Relaxed surfaces of BeNi2Si (Fm-3m)

Miller indices refer to the conventional cell with roughly a = 5.4 Å. A slab's termination, or an adsorbate's site, needn't be the most stable one. Unless it was free, the lattice is the bulk crystal's, which may come from another functional.

A (110) slab (7 Be, 14 Ni and 7 Si atoms), relaxed in r2SCAN:
28
Lattice="3.8115 0 0 0 5.3903 0 0 0 25.4146" pbc="T T F"
Si 0 0 6.902
Ni 1.906 1.291 7.083
Be 0 2.695 7.064
Ni 1.906 4.099 7.083
Si 1.906 2.695 8.845
Be 1.906 0 8.91
Ni 0 1.327 8.924
Ni 0 4.064 8.924
Si 0 0 10.83
Ni 1.906 1.359 10.775
Be 0 2.695 10.809
Ni 1.906 4.031 10.775
Be 1.906 0 12.707
Ni 0 1.351 12.707
Si 1.906 2.695 12.707
Ni 0 4.04 12.707
Si 0 0 14.584
Ni 1.906 1.359 14.64
Be 0 2.695 14.606
Ni 1.906 4.031 14.64
Be 1.906 0 16.504
Ni 0 1.327 16.491
Ni 0 4.064 16.491
Si 1.906 2.695 16.569
Ni 1.906 1.291 18.331
Ni 1.906 4.099 18.331
Be 0 2.695 18.351
Si 0 0 18.513

A (331) slab (18 Be, 36 Ni and 18 Si atoms), relaxed in r2SCAN:
72
Lattice="3.8115 0 0 0 16.6141 0 0 0 25.1097" pbc="T T F"
Be 0 2.452 7.256
Ni 1.906 1.165 7.544
Ni 0 9.452 7.533
Si 1.906 8.211 7.576
Si 0 16.553 7.563
Ni 0 6.986 8.018
Ni 1.906 15.328 8.056
Be 1.906 5.666 8.224
Be 0 14.023 8.242
Si 1.906 3.188 8.465
Ni 0 4.38 8.606
Ni 1.906 12.762 8.626
Si 0 11.468 8.661
Ni 1.906 10.152 9.055
Ni 0 1.76 9.27
Be 0 8.72 9.518
Be 1.906 0.413 9.584
Ni 1.906 7.424 9.798
Ni 0 15.751 9.833
Si 0 6.11 10.088
Si 1.906 14.434 10.124
Ni 1.906 4.748 10.374
Ni 0 13.114 10.415
Be 0 3.496 10.718
Be 1.906 11.815 10.687
Ni 0 10.538 10.902
Ni 1.906 2.214 10.959
Si 1.906 9.224 11.246
Si 0 0.877 11.377
Ni 0 7.862 11.602
Ni 1.906 16.148 11.688
Be 1.906 6.533 11.942
Be 0 14.845 11.998
Ni 0 5.224 12.227
Ni 1.906 13.538 12.265
Si 1.906 3.935 12.555
Si 0 12.242 12.555
Ni 1.906 10.946 12.844
Ni 0 2.646 12.882
Be 0 9.639 13.112
Be 1.906 1.337 13.168
Ni 1.906 8.336 13.422
Ni 0 0.008 13.507
Si 0 6.993 13.732
Si 1.906 15.26 13.863
Ni 1.906 5.656 14.15
Ni 0 13.946 14.208
Be 0 4.374 14.391
Be 1.906 12.669 14.422
Ni 1.906 3.122 14.735
Ni 0 11.37 14.695
Si 0 1.76 15.022
Si 1.906 10.05 14.986
Ni 1.906 0.446 15.311
Ni 0 8.733 15.277
Be 1.906 7.457 15.525
Be 0 15.764 15.592
Ni 0 6.11 15.839
Ni 1.906 14.332 16.054
Si 0 13.016 16.448
Ni 0 3.49 16.504
Ni 1.906 11.722 16.484
Si 1.906 4.682 16.645
Be 1.906 2.204 16.886
Be 0 10.461 16.867
Ni 0 0.884 17.092
Ni 1.906 9.156 17.053
Si 0 7.931 17.547
Si 1.906 16.273 17.534
Ni 1.906 6.705 17.566
Ni 0 15.032 17.576
Be 0 5.418 17.854

A (111) slab (5 Be, 10 Ni and 5 Si atoms), relaxed in r2SCAN with the first 8 atoms held:
20
Lattice="3.8115 0 0 -1.9058 3.3009 0 0 0 28.7625" pbc="T T F"
Ni 1.906 1.1 11.658
Be 0 0 12.436
Ni 0 2.201 13.214
Si 1.906 1.1 13.992
Ni 0 0 14.77
Be 0 2.201 15.548
Ni 1.906 1.1 16.326
Si 0 0 17.104
Ni 1.906 1.1 7.23
Si 0 0 7.712
Ni 0 2.201 8.492
Be 1.906 1.1 9.389
Ni 0 0 10.061
Si 0 2.201 10.854
Ni 0 2.201 17.987
Be 1.906 1.1 18.598
Ni 0 0 19.384
Si 0 2.201 20.598
Ni 1.906 1.1 20.808
Be 0 0 21.532

A (211) slab (10 Be, 20 Ni and 10 Si atoms), relaxed in r2SCAN:
40
Lattice="3.8115 0 0 0 9.3363 0 0 0 23.8827" pbc="T T F"
Si 0 6.32 7.036
Ni 0 8.606 7.145
Be 0 1.563 7.184
Ni 0 4.012 7.225
Si 1.906 3.014 7.859
Be 1.906 7.746 7.955
Ni 1.906 0.733 8.092
Ni 1.906 5.423 8.086
Si 0 0.008 9.229
Ni 0 2.36 9.223
Be 0 4.702 9.274
Ni 0 6.984 9.258
Ni 1.906 3.812 10.223
Be 1.906 1.499 10.256
Si 1.906 6.16 10.269
Ni 1.906 8.511 10.297
Ni 0 0.79 11.426
Si 0 3.13 11.403
Ni 0 5.459 11.43
Be 0 7.818 11.441
Be 1.906 4.63 12.442
Ni 1.906 2.322 12.457
Ni 1.906 6.99 12.453
Si 1.906 9.318 12.48
Be 0 1.613 13.626
Ni 0 3.938 13.585
Si 0 6.289 13.614
Ni 0 8.636 13.66
Ni 1.906 5.465 14.625
Be 1.906 7.747 14.609
Ni 1.906 0.752 14.659
Si 1.906 3.105 14.654
Ni 0 2.38 15.79
Ni 0 7.025 15.797
Be 0 4.702 15.927
Si 0 0.098 16.024
Be 1.906 1.549 16.699
Ni 1.906 3.843 16.738
Ni 1.906 8.436 16.658
Si 1.906 6.128 16.847
